Relaxed structures: La6NO5

One point defect at a time was put into La6NO5: O vacancy (site 1 of 3); O vacancy (site 2 of 3). The perfect cell has 36 atoms. Its lattice was held, and the atoms relaxed.

A neutral O vacancy (site 1 of 3) in La6NO5 (C2/m), 36-atom cell, relaxed in r2SCAN:
{"group": "C2/m", "cell": {"a": 12.13, "b": 10.972, "c": 10.346, "beta": 115.29}, "sites": [["La", "4i", 0.0017, 0, 0.2584], ["La", "4i", 0.1649, 0.5, 0.5861], ["La", "4i", 0.1685, 0.5, 0.0804], ["La", "8j", 0.001, 0.3345, 0.752], ["La", "8j", 0.1657, 0.166, 0.5836], ["La", "8j", 0.1733, 0.1698, 0.0859], ["N", "2c", 0, 0, 0.5], ["N", "4i", 0.1641, 0.5, 0.8315], ["O", "4g", 0, 0.3379, 0], ["O", "4h", 0, 0.3323, 0.5], ["O", "4i", 0.1676, 0.5, 0.3338], ["O", "8j", 0.1625, 0.1642, 0.8301], ["O", "8j", 0.1684, 0.1637, 0.3355]]}

A neutral O vacancy (site 1 of 3) in La6NO5 (C2/m), 36-atom cell, relaxed in PBEsol:
{"group": "C2/m", "cell": {"a": 12.005, "b": 10.858, "c": 10.238, "beta": 115.3}, "sites": [["La", "4i", 0.0008, 0, 0.2581], ["La", "4i", 0.1653, 0.5, 0.5851], ["La", "4i", 0.1679, 0.5, 0.0813], ["La", "8j", 0.0006, 0.3342, 0.7513], ["La", "8j", 0.1662, 0.1662, 0.5835], ["La", "8j", 0.1727, 0.1695, 0.0863], ["N", "2c", 0, 0, 0.5], ["N", "4i", 0.1652, 0.5, 0.8322], ["O", "4g", 0, 0.3371, 0], ["O", "4h", 0, 0.3326, 0.5], ["O", "4i", 0.1673, 0.5, 0.3336], ["O", "8j", 0.164, 0.1654, 0.8318], ["O", "8j", 0.1678, 0.1633, 0.3346]]}

A neutral O vacancy (site 2 of 3) in La6NO5 (C2/m), 36-atom cell, relaxed in r2SCAN:
35
Lattice="-1.0515 -5.486 -5.9729 -1.0515 5.486 -5.9729 8.4456 0 -5.9751" pbc="T T T"
La 4.217 0.003 -16.406
N 2.15 -0.011 -14.921
La 3.214 -1.809 -13.469
La 6.354 0.003 -13.462
La 3.156 1.805 -13.44
O 7.388 -1.794 -11.951
O 7.38 1.787 -11.953
O 4.245 0.003 -11.936
O 1.063 1.817 -11.947
La -1.031 1.805 -10.453
La -1.089 -1.809 -10.424
La 5.283 -1.812 -10.432
La 2.122 0.045 -10.389
La 5.288 1.81 -10.438
La 2.125 3.67 -10.418
O 6.337 -3.648 -8.961
N -0.024 -0.011 -8.972
N 6.337 -0.002 -8.961
O 6.337 3.654 -8.961
O 3.188 -1.84 -8.944
O 3.203 1.863 -8.933
La 1.052 -1.816 -7.502
La 7.391 -1.812 -7.49
La 4.233 0.004 -7.481
La 1.028 1.76 -7.522
La 7.386 1.81 -7.484
O 5.286 -1.794 -5.971
O 2.114 -0.025 -5.974
O 8.429 0.003 -5.987
O 5.294 1.787 -5.969
La -0.005 0.004 -4.466
La 3.2 1.76 -4.425
O 1.04 -1.84 -3.004
O 1.025 1.863 -3.014
La 2.107 0.045 -1.558

A neutral O vacancy (site 2 of 3) in La6NO5 (C2/m), 36-atom cell, relaxed in PBEsol:
35
Lattice="-1.0406 -5.4289 -5.9116 -1.0406 5.4289 -5.9116 8.3574 0 -5.9137" pbc="T T T"
N 2.112 -0.002 -14.772
La 3.181 -1.794 -13.338
La 6.284 0.005 -13.317
La 3.129 1.793 -13.301
O 7.311 -1.774 -11.828
O 4.193 0 -11.817
O 1.051 1.782 -11.824
O 7.309 1.772 -11.827
La 5.217 -5.424 -10.333
La -1.078 -1.794 -10.31
La 5.229 -1.797 -10.331
La 2.104 0.041 -10.289
La -1.026 1.793 -10.347
La 5.232 1.794 -10.337
La 2.101 3.629 -10.324
O 6.271 -3.611 -8.869
O 3.147 -1.82 -8.859
N -0.009 -0.002 -8.875
N 6.271 -0.001 -8.869
O 6.271 3.618 -8.869
O 3.156 1.835 -8.85
La 1.042 -1.8 -7.412
La 7.313 -1.797 -7.407
La 4.19 0.002 -7.402
La 1.017 1.747 -7.436
La 7.31 1.794 -7.402
O 5.231 -1.774 -5.91
O 2.092 -0.013 -5.912
O 8.349 0 -5.921
O 5.232 1.772 -5.911
La -0.006 0.002 -4.422
La 3.167 1.747 -4.389
O 1.037 -1.82 -2.965
O 1.028 1.835 -2.975
La 2.08 0.041 -1.535
